Relaxed structures from a DFT study of S substituting for Al at the Σ3 (111)[1-10] symmetric tilt grain boundary in CsCl-type NiAl

They can include metastable forms and reference structures, such as a clean host or a free molecule. Learned potentials proposed many of the starting structures, and made any amorphous part.

A slab (Al63Ni64S), relaxed in r2SCAN with the first 20 atoms held:
128
Lattice="8.0999 0 0 4.05 7.0148 0 0 0 38.69" pbc="T T F"
Al 3.035 1.76 18.097
Al 7.085 1.76 18.097
Al 5.06 5.267 18.097
Al 9.11 5.267 18.097
Ni 5.06 2.929 18.69
Ni 9.11 2.929 18.69
Ni 7.085 6.436 18.69
Ni 11.135 6.436 18.69
Al 1.01 0.59 19.867
Al 5.06 0.59 19.867
Al 3.035 4.098 19.867
Al 7.085 4.098 19.867
Ni 5.06 2.929 21.057
Ni 9.11 2.929 21.057
Ni 7.085 6.436 21.057
Ni 11.135 6.436 21.057
Al 3.035 1.76 21.625
Al 7.085 1.76 21.625
Al 5.06 5.267 21.625
Al 9.11 5.267 21.625
S 5.057 0.587 5.338
Al 5.058 2.844 6.478
Al 7.151 6.469 6.479
Al 11.064 6.47 6.478
Ni 1.008 0.521 7.382
Ni 3.085 4.121 7.381
Ni 7.031 4.121 7.382
Ni 5.057 0.582 7.576
Al 5.058 5.259 7.951
Al 2.978 1.784 8.068
Al 7.137 1.784 8.069
Al 9.108 5.198 8.069
Ni 5.058 2.923 8.943
Ni 9.108 2.922 8.912
Ni 7.082 6.429 8.943
Ni 11.134 6.429 8.942
Al 1.008 0.596 9.779
Al 3.025 4.088 9.779
Al 7.092 4.088 9.779
Al 5.058 0.586 9.864
Ni 5.058 5.263 10.496
Ni 3.02 1.762 10.61
Ni 7.097 1.762 10.611
Ni 9.108 5.247 10.611
Al 5.059 2.937 11.418
Al 9.109 2.924 11.416
Al 7.073 6.425 11.419
Al 11.144 6.425 11.419
Ni 1.009 0.59 12.265
Ni 5.059 0.589 12.278
Ni 3.031 4.093 12.264
Ni 7.086 4.093 12.265
Al 3.032 1.757 13.088
Al 7.085 1.757 13.088
Al 5.059 5.263 13.062
Al 9.109 5.262 13.087
Ni 5.059 2.929 13.881
Ni 9.108 2.926 13.899
Ni 7.08 6.431 13.882
Ni 11.137 6.431 13.882
Al 1.009 0.585 14.747
Al 3.036 4.096 14.746
Al 7.082 4.096 14.746
Al 5.059 0.588 14.753
Ni 3.033 1.757 15.572
Ni 7.086 1.757 15.572
Ni 5.059 5.264 15.568
Ni 9.109 5.263 15.57
Al 5.059 2.926 16.34
Al 9.109 2.927 16.345
Al 7.085 6.434 16.34
Al 11.134 6.434 16.34
Ni 1.01 0.59 17.28
Ni 5.06 0.59 17.282
Ni 3.036 4.098 17.28
Ni 7.084 4.098 17.28
Ni 1.01 0.59 22.461
Ni 5.06 0.59 22.46
Ni 3.035 4.097 22.461
Ni 7.085 4.097 22.461
Al 5.06 2.926 23.397
Al 9.11 2.926 23.397
Al 7.085 6.434 23.397
Al 11.135 6.434 23.397
Ni 3.035 1.756 24.157
Ni 7.085 1.756 24.157
Ni 5.06 5.264 24.157
Ni 9.11 5.264 24.157
Al 1.01 0.587 24.991
Al 5.06 0.587 24.991
Al 3.035 4.094 24.991
Al 7.085 4.094 24.991
Ni 5.06 2.925 25.846
Ni 9.11 2.925 25.846
Ni 7.085 6.433 25.846
Ni 11.135 6.433 25.846
Al 3.035 1.755 26.654
Al 7.085 1.755 26.654
Al 5.06 5.262 26.654
Al 9.11 5.262 26.654
Ni 1.01 0.585 27.468
Ni 5.06 0.585 27.468
Ni 3.035 4.093 27.468
Ni 7.085 4.093 27.468
Al 5.06 2.925 28.332
Al 9.11 2.924 28.332
Al 7.085 6.432 28.331
Al 11.135 6.432 28.331
Ni 3.035 1.754 29.137
Ni 7.085 1.754 29.137
Ni 5.06 5.262 29.137
Ni 9.11 5.262 29.137
Al 1.01 0.586 29.918
Al 5.06 0.586 29.918
Al 3.035 4.093 29.918
Al 7.085 4.093 29.918
Ni 5.06 2.923 30.859
Ni 9.11 2.923 30.859
Ni 7.085 6.43 30.859
Ni 11.135 6.43 30.859
Al 3.035 1.754 31.674
Al 7.085 1.754 31.674
Al 5.06 5.261 31.674
Al 9.11 5.261 31.674
Ni 1.01 0.585 32.185
Ni 5.06 0.585 32.185
Ni 3.035 4.092 32.185
Ni 7.085 4.092 32.185
